Relaxed structures from a DFT study of HCO adsorbed on Co/Si-terminated CoSi(100)

They can include metastable forms and reference structures, such as a clean host or a free molecule. Learned potentials proposed many of the starting structures, and made any amorphous part.

A slab (CCo48HOSi48), relaxed in rev-vdW-DF2 with the first 48 atoms held:
99
Lattice="12.4992 0 0 -3.1248 9.3744 0 0 0 22.5" pbc="T T F"
Co 0 2.219 6
Co 6.25 2.219 6
Co 3.125 5.344 6
Co 9.374 5.344 6
Co 0 8.469 6
Co 6.25 8.469 6
Si 0.983 0 6.055
Si 7.232 0 6.055
Si 4.107 3.125 6.055
Si 10.357 3.125 6.055
Si 0.983 6.25 6.055
Si 7.232 6.25 6.055
Si 4.687 0.58 6.874
Si 10.937 0.58 6.874
Co 2.468 1.562 6.929
Co 8.718 1.562 6.929
Si 1.562 3.704 6.874
Si 7.812 3.704 6.874
Co -0.657 4.687 6.929
Co 5.593 4.687 6.929
Si -1.562 6.829 6.874
Si 4.687 6.829 6.874
Co 2.468 7.812 6.929
Co 8.718 7.812 6.929
Co 4.687 2.468 8.21
Co 10.937 2.468 8.21
Co 1.562 5.593 8.21
Co 7.812 5.593 8.21
Co -1.562 8.718 8.21
Co 4.687 8.718 8.21
Si 0.58 1.562 8.264
Si 6.829 1.562 8.264
Si 3.704 4.687 8.264
Si 9.954 4.687 8.264
Si 0.58 7.812 8.264
Si 6.829 7.812 8.264
Co 5.344 0 9.139
Co 11.594 0 9.139
Si 3.125 0.983 9.084
Si 9.374 0.983 9.084
Co 2.219 3.125 9.139
Co 8.469 3.125 9.139
Si 0 4.107 9.084
Si 6.25 4.107 9.084
Co -0.906 6.25 9.139
Co 5.344 6.25 9.139
Si 3.125 7.232 9.084
Si 9.374 7.232 9.084
Co 0.016 2.224 10.421
Co 6.264 2.218 10.429
Co 3.138 5.341 10.423
Co 9.384 5.34 10.427
Co 0.011 8.472 10.423
Co 6.261 8.469 10.425
Si 0.983 0.005 10.492
Si 7.234 0.001 10.496
Si 4.105 3.129 10.496
Si 10.36 3.124 10.501
Si 0.983 6.239 10.491
Si 7.23 6.248 10.495
Si 4.696 0.566 11.303
Si 10.947 0.58 11.301
Co 2.483 1.548 11.319
Co 8.746 1.541 11.314
Si 1.576 3.68 11.325
Si 7.819 3.696 11.308
Co -0.652 4.665 11.313
Co 5.606 4.659 11.314
Si -1.562 6.827 11.29
Si 4.692 6.817 11.304
Co 2.482 7.779 11.308
Co 8.729 7.792 11.303
Co 4.734 2.481 12.605
Co 11.014 2.507 12.632
Co 1.581 5.569 12.596
Co 7.856 5.617 12.612
Co -1.51 8.745 12.605
Co 4.733 8.737 12.612
Si 6.863 1.546 12.841
Si 0.627 1.556 12.85
Si 0.622 7.785 12.846
Si 3.725 4.654 12.885
Si 9.982 4.678 12.861
Si 6.861 7.8 12.852
Co 8.463 3.072 13.417
Co -0.923 6.231 13.381
Co 5.334 6.199 13.402
Co 2.227 9.31 13.399
Co 8.468 9.333 13.397
Si 3.242 0.913 13.484
Si 9.482 0.952 13.466
Co 2.266 2.989 13.53
Si 6.342 4.073 13.474
Si 3.212 7.169 13.462
Si 9.465 7.208 13.454
Si 0.028 4.113 13.571
C 1.54 3.229 15.173
O 0.355 3.776 15.325
H 1.993 2.941 16.143

A slab (CCo48HOSi48), relaxed in rev-vdW-DF2 with the first 48 atoms held:
99
Lattice="12.4992 0 0 -3.1248 9.3744 0 0 0 22.5" pbc="T T F"
Co 0 2.219 6
Co 6.25 2.219 6
Co 3.125 5.344 6
Co 9.374 5.344 6
Co 0 8.469 6
Co 6.25 8.469 6
Si 0.983 0 6.055
Si 7.232 0 6.055
Si 4.107 3.125 6.055
Si 10.357 3.125 6.055
Si 0.983 6.25 6.055
Si 7.232 6.25 6.055
Si 4.687 0.58 6.874
Si 10.937 0.58 6.874
Co 2.468 1.562 6.929
Co 8.718 1.562 6.929
Si 1.562 3.704 6.874
Si 7.812 3.704 6.874
Co -0.657 4.687 6.929
Co 5.593 4.687 6.929
Si -1.562 6.829 6.874
Si 4.687 6.829 6.874
Co 2.468 7.812 6.929
Co 8.718 7.812 6.929
Co 4.687 2.468 8.21
Co 10.937 2.468 8.21
Co 1.562 5.593 8.21
Co 7.812 5.593 8.21
Co -1.562 8.718 8.21
Co 4.687 8.718 8.21
Si 0.58 1.562 8.264
Si 6.829 1.562 8.264
Si 3.704 4.687 8.264
Si 9.954 4.687 8.264
Si 0.58 7.812 8.264
Si 6.829 7.812 8.264
Co 5.344 0 9.139
Co 11.594 0 9.139
Si 3.125 0.983 9.084
Si 9.374 0.983 9.084
Co 2.219 3.125 9.139
Co 8.469 3.125 9.139
Si 0 4.107 9.084
Si 6.25 4.107 9.084
Co -0.906 6.25 9.139
Co 5.344 6.25 9.139
Si 3.125 7.232 9.084
Si 9.374 7.232 9.084
Co 0.009 2.218 10.427
Co 6.266 2.219 10.414
Co 9.39 5.344 10.425
Co 3.141 5.355 10.432
Co 0.009 8.466 10.423
Co 6.257 8.464 10.423
Si 0.981 0 10.495
Si 4.11 3.124 10.483
Si 10.356 3.125 10.496
Si 7.236 6.249 10.491
Si 0.986 6.258 10.499
Si 4.1 9.37 10.513
Si 4.691 0.582 11.28
Si 10.936 0.569 11.302
Co 2.475 1.55 11.301
Co 8.724 1.531 11.32
Si 1.568 3.703 11.305
Si 7.824 3.689 11.3
Co 5.614 4.647 11.305
Co -0.636 4.665 11.309
Si -1.553 6.824 11.302
Si 4.708 6.817 11.296
Co 8.735 7.788 11.311
Co 2.477 7.803 11.361
Co 4.733 2.47 12.591
Co 10.982 2.486 12.611
Co 1.62 5.621 12.611
Co 7.871 5.609 12.601
Co 4.704 8.705 12.634
Co -1.51 8.751 12.618
Si 0.607 1.551 12.843
Si 3.742 4.667 12.84
Si 0.612 7.812 12.845
Si 6.854 7.797 12.844
Si 6.861 1.528 12.908
Si 9.998 4.676 12.855
Co 2.209 3.084 13.421
Co 8.473 3.073 13.397
Co -0.902 6.209 13.4
Co 5.385 6.169 13.377
Co 8.459 9.322 13.403
Si 9.46 0.938 13.471
Si 3.192 0.974 13.463
Si 6.365 4.043 13.455
Si 0.096 4.086 13.47
Si 9.48 7.198 13.467
Co 2.17 9.35 13.546
Si 3.269 7.096 13.567
C 2.287 8.527 15.16
O 2.786 7.322 15.297
H 1.957 8.963 16.125

A slab (CCo48HOSi48), relaxed in rev-vdW-DF2 with the first 48 atoms held:
99
Lattice="12.4992 0 0 -3.1248 9.3744 0 0 0 22.5" pbc="T T F"
Co 0 2.219 6
Co 6.25 2.219 6
Co 3.125 5.344 6
Co 9.374 5.344 6
Co 0 8.469 6
Co 6.25 8.469 6
Si 0.983 0 6.055
Si 7.232 0 6.055
Si 4.107 3.125 6.055
Si 10.357 3.125 6.055
Si 0.983 6.25 6.055
Si 7.232 6.25 6.055
Si 4.687 0.58 6.874
Si 10.937 0.58 6.874
Co 2.468 1.562 6.929
Co 8.718 1.562 6.929
Si 1.562 3.704 6.874
Si 7.812 3.704 6.874
Co -0.657 4.687 6.929
Co 5.593 4.687 6.929
Si -1.562 6.829 6.874
Si 4.687 6.829 6.874
Co 2.468 7.812 6.929
Co 8.718 7.812 6.929
Co 4.687 2.468 8.21
Co 10.937 2.468 8.21
Co 1.562 5.593 8.21
Co 7.812 5.593 8.21
Co -1.562 8.718 8.21
Co 4.687 8.718 8.21
Si 0.58 1.562 8.264
Si 6.829 1.562 8.264
Si 3.704 4.687 8.264
Si 9.954 4.687 8.264
Si 0.58 7.812 8.264
Si 6.829 7.812 8.264
Co 5.344 0 9.139
Co 11.594 0 9.139
Si 3.125 0.983 9.084
Si 9.374 0.983 9.084
Co 2.219 3.125 9.139
Co 8.469 3.125 9.139
Si 0 4.107 9.084
Si 6.25 4.107 9.084
Co -0.906 6.25 9.139
Co 5.344 6.25 9.139
Si 3.125 7.232 9.084
Si 9.374 7.232 9.084
Co 0.009 2.22 10.424
Co 6.261 2.208 10.425
Co 3.145 5.348 10.434
Co 9.393 5.344 10.422
Co 0.007 8.465 10.421
Co 6.245 8.464 10.442
Si 0.979 0.003 10.488
Si 4.108 3.127 10.476
Si 10.358 3.129 10.492
Si 7.237 6.25 10.494
Si 0.99 6.257 10.496
Si 4.101 9.355 10.524
Si 4.683 0.579 11.292
Si 10.937 0.571 11.304
Co 2.476 1.544 11.3
Co 8.723 1.522 11.329
Si 1.566 3.7 11.306
Si 7.833 3.704 11.287
Co 5.625 4.646 11.294
Co -0.633 4.671 11.309
Si -1.558 6.823 11.301
Si 4.717 6.827 11.293
Co 8.735 7.789 11.308
Co 2.5 7.796 11.369
Co 4.709 2.505 12.592
Co 10.99 2.501 12.601
Co 1.607 5.618 12.62
Co 7.878 5.61 12.608
Co -1.527 8.752 12.602
Co 4.739 8.716 12.749
Si 0.607 1.557 12.834
Si 6.829 1.646 12.795
Si 3.748 4.628 12.83
Si 0.587 7.832 12.778
Si 10.005 4.682 12.86
Si 6.882 7.788 12.853
Co 5.325 0.059 13.446
Co 2.195 3.08 13.423
Co 8.47 3.08 13.395
Co -0.902 6.219 13.406
Co 5.374 6.164 13.368
Co 8.468 9.33 13.403
Si 3.184 0.966 13.475
Si 9.499 0.971 13.483
Si 0.087 4.087 13.474
Si 6.366 4.071 13.468
Si 3.249 6.986 13.474
Si 9.477 7.204 13.475
C 3.843 9.086 14.424
O 2.95 8.084 14.853
H 7.307 0.327 15.272

A slab (CCo48HOSi48), relaxed in rev-vdW-DF2 with the first 48 atoms held:
99
Lattice="12.4992 0 0 -3.1248 9.3744 0 0 0 22.5" pbc="T T F"
Co 0 2.219 6
Co 6.25 2.219 6
Co 3.125 5.344 6
Co 9.374 5.344 6
Co 0 8.469 6
Co 6.25 8.469 6
Si 0.983 0 6.055
Si 7.232 0 6.055
Si 4.107 3.125 6.055
Si 10.357 3.125 6.055
Si 0.983 6.25 6.055
Si 7.232 6.25 6.055
Si 4.687 0.58 6.874
Si 10.937 0.58 6.874
Co 2.468 1.562 6.929
Co 8.718 1.562 6.929
Si 1.562 3.704 6.874
Si 7.812 3.704 6.874
Co -0.657 4.687 6.929
Co 5.593 4.687 6.929
Si -1.562 6.829 6.874
Si 4.687 6.829 6.874
Co 2.468 7.812 6.929
Co 8.718 7.812 6.929
Co 4.687 2.468 8.21
Co 10.937 2.468 8.21
Co 1.562 5.593 8.21
Co 7.812 5.593 8.21
Co -1.562 8.718 8.21
Co 4.687 8.718 8.21
Si 0.58 1.562 8.264
Si 6.829 1.562 8.264
Si 3.704 4.687 8.264
Si 9.954 4.687 8.264
Si 0.58 7.812 8.264
Si 6.829 7.812 8.264
Co 5.344 0 9.139
Co 11.594 0 9.139
Si 3.125 0.983 9.084
Si 9.374 0.983 9.084
Co 2.219 3.125 9.139
Co 8.469 3.125 9.139
Si 0 4.107 9.084
Si 6.25 4.107 9.084
Co -0.906 6.25 9.139
Co 5.344 6.25 9.139
Si 3.125 7.232 9.084
Si 9.374 7.232 9.084
Co 0.013 2.212 10.422
Co 6.257 2.211 10.429
Co 3.135 5.339 10.423
Co 9.383 5.338 10.424
Co 0.016 8.48 10.433
Co 6.262 8.47 10.423
Si 0.984 0.003 10.497
Si 7.235 0.004 10.497
Si 4.108 3.122 10.493
Si 10.357 3.117 10.494
Si 0.984 6.252 10.485
Si 7.231 6.25 10.491
Si 4.707 0.569 11.305
Si 10.946 0.571 11.302
Co 8.744 1.54 11.318
Si 1.572 3.687 11.31
Si 7.813 3.693 11.304
Co -0.647 4.663 11.294
Co 5.604 4.661 11.312
Si -1.562 6.817 11.301
Si 4.697 6.835 11.292
Co 2.487 7.78 11.311
Co 8.732 7.787 11.308
Co 2.472 1.566 11.359
Co 4.732 2.489 12.631
Co 11.01 2.496 12.629
Co 1.591 5.573 12.598
Co 7.856 5.62 12.604
Co -1.519 8.721 12.609
Co 4.735 8.742 12.614
Si 3.716 4.737 12.786
Si 9.972 4.681 12.829
Si 0.626 7.76 12.849
Si 0.623 1.533 12.851
Si 6.861 1.546 12.854
Si 6.863 7.802 12.855
Co 8.465 3.077 13.407
Si 0.043 4.09 13.443
Co -0.922 6.198 13.414
Co 5.327 6.209 13.395
Co 2.214 9.317 13.41
Co 8.467 9.33 13.401
Si 3.225 0.838 13.461
Si 9.48 0.95 13.478
Si 6.356 4.088 13.474
Si 3.22 7.202 13.484
Si 9.46 7.196 13.475
Co 2.283 2.997 13.61
H 3.896 3.123 13.924
C 2.007 3.007 15.342
O 1.822 3.013 16.483

A slab (CCo48HOSi48), relaxed in rev-vdW-DF2 with the first 48 atoms held:
99
Lattice="12.4992 0 0 -3.1248 9.3744 0 0 0 22.5" pbc="T T F"
Co 0 2.219 6
Co 6.25 2.219 6
Co 3.125 5.344 6
Co 9.374 5.344 6
Co 0 8.469 6
Co 6.25 8.469 6
Si 0.983 0 6.055
Si 7.232 0 6.055
Si 4.107 3.125 6.055
Si 10.357 3.125 6.055
Si 0.983 6.25 6.055
Si 7.232 6.25 6.055
Si 4.687 0.58 6.874
Si 10.937 0.58 6.874
Co 2.468 1.562 6.929
Co 8.718 1.562 6.929
Si 1.562 3.704 6.874
Si 7.812 3.704 6.874
Co -0.657 4.687 6.929
Co 5.593 4.687 6.929
Si -1.562 6.829 6.874
Si 4.687 6.829 6.874
Co 2.468 7.812 6.929
Co 8.718 7.812 6.929
Co 4.687 2.468 8.21
Co 10.937 2.468 8.21
Co 1.562 5.593 8.21
Co 7.812 5.593 8.21
Co -1.562 8.718 8.21
Co 4.687 8.718 8.21
Si 0.58 1.562 8.264
Si 6.829 1.562 8.264
Si 3.704 4.687 8.264
Si 9.954 4.687 8.264
Si 0.58 7.812 8.264
Si 6.829 7.812 8.264
Co 5.344 0 9.139
Co 11.594 0 9.139
Si 3.125 0.983 9.084
Si 9.374 0.983 9.084
Co 2.219 3.125 9.139
Co 8.469 3.125 9.139
Si 0 4.107 9.084
Si 6.25 4.107 9.084
Co -0.906 6.25 9.139
Co 5.344 6.25 9.139
Si 3.125 7.232 9.084
Si 9.374 7.232 9.084
Co 0.014 2.218 10.427
Co 6.262 2.211 10.426
Co 9.385 5.339 10.424
Co 3.139 5.353 10.425
Co 0.014 8.471 10.417
Co 6.266 8.466 10.425
Si 0.984 0.003 10.496
Si 7.234 0.002 10.486
Si 4.108 3.118 10.482
Si 10.358 3.123 10.493
Si 7.236 6.247 10.494
Si 0.987 6.254 10.491
Si 10.944 0.571 11.304
Co 2.477 1.541 11.327
Co 8.737 1.536 11.304
Si 1.566 3.706 11.296
Si 7.819 3.691 11.3
Co -0.645 4.668 11.307
Co 5.608 4.657 11.299
Si -1.561 6.822 11.298
Si 4.709 6.816 11.301
Co 2.487 7.802 11.343
Co 8.739 7.787 11.309
Si 4.688 0.552 11.351
Co 4.701 2.468 12.58
Co 10.982 2.49 12.611
Co 1.613 5.622 12.607
Co 7.857 5.603 12.612
Co -1.505 8.742 12.606
Co 4.739 8.733 12.597
Si 6.843 1.525 12.823
Si 3.747 4.666 12.845
Si 0.599 7.784 12.797
Si 6.869 7.791 12.841
Si 0.604 1.555 12.854
Si 9.98 4.665 12.854
Co 2.192 3.128 13.399
Co 8.449 3.063 13.402
Co -0.919 6.203 13.407
Co 5.365 6.18 13.397
Co 8.462 9.323 13.409
Si 9.465 0.943 13.467
Si 6.329 4.03 13.456
Si 0.083 4.086 13.463
Si 3.267 7.144 13.479
Si 9.474 7.201 13.466
Co 2.284 9.209 13.521
Si 3.116 1.029 13.597
C 4.068 0.103 15.002
O 5.242 0.48 15.368
H 0.453 8.622 15.517
